Relaxed surfaces of Ge2In2O7 (Fd-3m)

Miller indices refer to the conventional cell with roughly a = 9.7 Å. A slab's termination, or an adsorbate's site, needn't be the most stable one. Unless it was free, the lattice is the bulk crystal's, which may come from another functional.

A (100) slab (12 Ge, 12 In and 42 O atoms), relaxed in r2SCAN:
66
Lattice="6.8863 0 0 0 6.8863 0 0 0 28.948" pbc="T T F"
O 6.564 5.221 6.133
O 2.783 4.932 6.601
In 4.787 4.914 7.143
Ge 1.123 5.033 7.113
O 0.591 3.632 8.063
O 1.169 6.407 8.271
O 2.798 2.234 8.418
O 4.798 6.583 8.417
O 5.013 3.593 8.818
In 2.976 0.324 9.133
Ge 6.763 3.448 9.629
In 6.487 6.838 9.632
Ge 3.388 3.259 9.709
O 6.352 1.931 10.471
O 1.579 3.37 10.551
O 3.635 4.781 10.733
O 6.473 4.882 10.661
O 1.587 0.029 10.81
O 3.706 1.932 10.869
O 5.163 6.836 11.371
In 1.738 5.14 11.932
Ge 5.139 1.649 12.024
Ge 5.097 5.128 11.975
In 1.763 1.651 12.088
O 5.194 3.401 12.649
O 6.613 1.397 13.17
O 3.742 5.417 13.218
O 6.571 5.423 13.195
O 3.785 1.375 13.268
O 1.735 3.427 13.281
O 1.724 6.846 13.722
In 3.447 3.427 14.44
In 0.004 3.489 14.44
Ge 0.004 6.833 14.44
Ge 3.447 6.833 14.44
O 5.171 6.846 15.159
O 3.11 1.375 15.612
O 5.16 3.427 15.599
O 0.282 1.397 15.71
O 0.324 5.423 15.685
O 3.153 5.417 15.663
O 1.701 3.401 16.231
In 5.132 1.651 16.792
Ge 1.756 1.649 16.857
Ge 1.798 5.128 16.905
In 5.157 5.14 16.948
O 1.732 6.836 17.509
O 3.189 1.932 18.012
O 5.308 0.029 18.07
O 3.26 4.781 18.147
O 0.422 4.882 18.219
O 5.316 3.37 18.33
O 0.543 1.931 18.409
Ge 3.507 3.259 19.171
In 0.407 6.838 19.248
Ge 0.132 3.448 19.251
In 3.919 0.324 19.747
O 1.882 3.593 20.062
O 4.097 2.234 20.462
O 2.097 6.583 20.463
O 5.726 6.407 20.609
O 6.304 3.632 20.817
In 2.108 4.914 21.738
Ge 5.772 5.033 21.767
O 4.112 4.932 22.279
O 0.331 5.221 22.747

A (100) slab (12 Ge, 12 In and 42 O atoms), relaxed in r2SCAN with the first 28 atoms held:
66
Lattice="6.8863 0 0 0 6.8863 0 0 0 28.4961" pbc="T T F"
O 5.165 3.443 11.587
O 3.763 1.402 12.039
O 6.567 1.402 12.039
O 1.722 3.443 12.039
O 3.763 5.484 12.039
O 6.567 5.484 12.039
O 1.722 0 12.491
Ge 0 0 13.257
Ge 3.443 0 13.257
In 0 3.443 13.257
In 3.443 3.443 13.257
O 5.165 0 14.022
O 0.32 1.402 14.474
O 3.124 1.402 14.474
O 5.165 3.443 14.474
O 0.32 5.484 14.474
O 3.124 5.484 14.474
O 1.722 3.443 14.926
Ge 1.722 1.722 15.691
In 5.165 1.722 15.691
Ge 1.722 5.165 15.691
In 5.165 5.165 15.691
O 1.722 0 16.457
O 5.165 0 16.909
O 0.32 2.041 16.909
O 3.124 2.041 16.909
O 0.32 4.845 16.909
O 3.124 4.845 16.909
O 5.165 0 7.203
O 1.007 2.008 7.348
O 2.436 2.008 7.348
O 1.007 4.878 7.348
O 2.436 4.878 7.348
O 5.165 3.443 7.7
In 3.56 0 8.366
In 6.77 0 8.366
Ge 0.009 3.443 8.43
Ge 3.434 3.443 8.43
O 1.722 3.443 9.391
O 1.722 0 9.496
O 3.768 2.007 9.578
O 6.562 2.007 9.578
O 3.768 4.879 9.578
O 6.562 4.879 9.578
O 5.165 0 10.148
In 1.722 1.716 10.765
Ge 5.165 1.715 10.816
In 1.722 5.171 10.765
Ge 5.165 5.171 10.816
O 5.165 3.443 17.429
In 0.117 0 18.04
In 3.327 0 18.04
Ge 0.03 3.443 18.117
Ge 3.413 3.443 18.117
O 1.722 3.443 18.867
O 1.722 0 19.336
O 3.796 1.932 19.343
O 6.533 1.932 19.343
O 3.796 4.954 19.343
O 6.533 4.954 19.343
Ge 5.165 1.815 20.495
Ge 5.165 5.072 20.495
In 1.722 1.79 20.813
In 1.722 5.096 20.813
O 5.165 0 20.923
O 5.165 3.443 21.334

A (331) slab (20 Ge, 20 In and 70 O atoms), relaxed in r2SCAN with the first 43 atoms held:
110
Lattice="6.8863 0 0 3.4431 15.0083 0 0 0 25.9257" pbc="T T F"
Ge 3.443 5.529 10.904
Ge 6.886 5.529 10.904
In 5.165 13.034 10.904
Ge 8.608 13.034 10.904
O 5.165 4.784 11.08
O 3.124 11.922 11.495
O 7.206 11.922 11.495
O 1.722 2.415 11.638
O 5.165 1.975 11.742
In 3.443 0.79 12.021
In 6.886 0.79 12.021
O 3.763 7.036 11.99
O 6.567 7.036 11.99
Ge 5.165 8.294 12.021
In 8.608 8.294 12.021
O 3.763 9.552 12.053
O 6.567 9.552 12.053
O 5.165 14.613 12.301
O 8.608 14.174 12.404
O 3.124 4.666 12.548
O 7.206 4.666 12.548
O 5.165 11.804 12.963
Ge 1.722 3.555 13.138
In 5.165 3.555 13.138
Ge 3.443 11.059 13.138
Ge 6.886 11.059 13.138
O 8.608 10.314 13.314
O 3.124 2.443 13.729
O 7.206 2.443 13.729
O 5.165 7.944 13.873
O 1.722 7.504 13.976
O 3.124 12.565 14.224
O 7.206 12.565 14.224
O 3.763 0.073 14.287
O 6.567 0.073 14.287
In 3.443 6.319 14.256
In 6.886 6.319 14.256
In 5.165 13.823 14.256
Ge 8.608 13.823 14.256
O 5.165 5.134 14.535
O 1.722 4.695 14.639
O 3.763 10.196 14.782
O 6.567 10.196 14.782
O 5.165 6.543 7.132
O 1.722 6.237 7.159
In 3.477 5.154 7.633
In 6.853 5.154 7.633
O 1.722 3.603 7.739
O 5.165 3.842 7.763
O 5.165 0.041 8.043
O 3.638 8.834 8.149
O 6.691 8.834 8.149
O 5.165 14.557 8.245
In 8.608 7.814 8.49
Ge 5.165 7.725 8.579
Ge 3.448 0.06 8.723
Ge 6.882 0.06 8.723
O 3.236 1.691 9.301
O 7.093 1.691 9.301
O 3.768 6.463 9.325
O 6.561 6.463 9.325
Ge 1.722 3.001 9.426
O 8.608 12.029 9.367
O 5.165 11.565 9.499
In 5.165 3.073 9.674
In 3.477 10.329 9.744
In 6.852 10.329 9.744
O 3.148 4.007 9.902
O 7.181 4.007 9.902
O 8.608 9.184 10.149
O 5.165 8.691 10.195
O 7.074 14.259 10.3
O 10.142 14.259 10.3
O 1.722 6.218 10.843
O 5.165 2.368 15.238
In 8.608 9.278 15.184
Ge 5.165 9.122 15.293
Ge 3.459 1.579 15.416
Ge 6.871 1.579 15.416
O 1.722 0.852 15.59
O 3.713 7.915 15.958
O 6.616 7.915 15.958
O 8.608 13.346 16.119
O 5.165 12.953 16.243
Ge 1.722 4.279 16.375
O 3.124 3.125 16.494
O 7.206 3.125 16.494
In 5.165 4.241 16.53
O 3.05 5.502 16.768
O 7.28 5.502 16.768
O 8.608 10.578 16.828
O 5.165 10.121 16.877
In 3.439 11.878 16.891
In 6.891 11.878 16.891
O 3.807 0.698 17.022
O 6.523 0.698 17.022
Ge 3.516 7.076 17.543
Ge 6.813 7.076 17.543
Ge 8.608 14.496 17.492
In 5.165 14.671 17.515
O 5.165 6.151 17.727
O 8.608 7.578 17.861
O 3.22 13.595 18.255
O 7.109 13.595 18.255
Ge 5.165 9.654 18.622
In 8.608 9.59 18.733
O 3.858 8.289 18.821
O 6.472 8.289 18.821
O 3.651 10.744 18.894
O 6.678 10.744 18.894

A (111) slab (8 Ge, 8 In and 28 O atoms), relaxed in r2SCAN with the first 18 atoms held:
44
Lattice="6.8863 0 0 -3.4431 5.9637 0 0 0 24.1796" pbc="T T F"
In 0 1.988 10.423
In 3.443 1.988 10.423
Ge -1.722 4.97 10.423
In 1.722 4.97 10.423
O 5.165 0.994 11.126
O 1.722 0.625 11.387
O -0.32 4.16 11.387
O 3.763 4.16 11.387
O 0.32 2.172 12.793
O 3.124 2.172 12.793
O 1.722 4.601 12.793
Ge 1.722 0.994 13.235
In 5.165 0.994 13.235
Ge 0 3.976 13.235
Ge 3.443 3.976 13.235
O -1.722 3.351 13.676
O -3.124 5.779 13.676
O -0.32 5.779 13.676
O 1.722 0.594 7.011
O -0.346 4.176 7.011
O 3.789 4.176 7.011
In 1.722 2.982 7.324
O -0.354 1.783 7.519
O 3.797 1.783 7.519
O 1.722 5.379 7.519
Ge -1.722 3.049 7.556
Ge -3.385 5.93 7.556
Ge -0.058 5.93 7.556
O -1.722 3.286 9.368
O -3.179 5.811 9.368
O -0.264 5.811 9.368
O 1.722 2.982 9.526
O 1.722 1.392 15.039
O 0.345 3.777 15.039
O 3.098 3.777 15.039
O 5.165 0.994 15.287
In -1.722 2.983 16.128
Ge 1.722 2.982 16.123
In -3.442 5.963 16.128
In -0.001 5.963 16.128
O -1.722 4.97 16.729
O 0.204 2.106 16.948
O 3.239 2.106 16.948
O 1.722 4.734 16.948

A (110) slab (12 Ge, 12 In and 42 O atoms), relaxed in r2SCAN with the first 22 atoms held:
66
Lattice="6.8863 0 0 0 9.7387 0 0 0 23.2674" pbc="T T F"
In 0 0 10.613
In 3.443 0 10.613
O 5.165 1.217 10.613
O 1.722 1.669 10.613
O 5.165 4.104 10.613
Ge 0 4.869 10.613
Ge 3.443 4.869 10.613
O 1.722 5.635 10.613
O 5.165 8.069 10.613
O 1.722 8.521 10.613
O 0.32 3.652 12.015
O 3.124 3.652 12.015
O 3.763 6.087 12.015
O 6.567 6.087 12.015
Ge 1.722 2.435 12.335
In 5.165 2.435 12.335
In 1.722 7.304 12.335
Ge 5.165 7.304 12.335
O 0.32 1.217 12.654
O 3.124 1.217 12.654
O 3.763 8.521 12.654
O 6.567 8.521 12.654
O 5.165 0.222 6.593
O 1.722 9.517 6.593
O 1.722 3.334 7.127
O 5.165 6.404 7.127
Ge 0 0 7.246
Ge 3.443 0 7.246
O 5.165 3.642 7.169
O 1.722 6.097 7.169
In 0 4.869 7.315
In 3.443 4.869 7.315
O 0.203 1.294 8.454
O 3.241 1.294 8.454
O 3.646 8.445 8.454
O 6.684 8.445 8.454
Ge 1.722 2.538 8.803
Ge 5.165 7.201 8.803
In 5.165 2.621 8.969
In 1.722 7.118 8.969
O 0.314 3.648 9.242
O 3.129 3.648 9.242
O 3.757 6.09 9.242
O 6.572 6.09 9.242
O 1.722 3.272 14.034
O 5.165 6.467 14.034
Ge 0 0 14.113
Ge 3.443 0 14.113
O 5.165 0.786 14.063
O 5.165 3.659 14.059
O 1.722 6.08 14.059
O 1.722 8.953 14.063
In 0 4.869 14.392
In 3.443 4.869 14.392
O 0.367 1.208 15.475
O 3.077 1.208 15.475
O 3.81 8.531 15.475
O 6.52 8.531 15.475
In 5.165 2.32 15.724
Ge 1.722 2.483 15.652
Ge 5.165 7.256 15.652
In 1.722 7.419 15.724
O 0.221 3.512 16.172
O 3.222 3.512 16.172
O 3.664 6.227 16.172
O 6.665 6.227 16.172
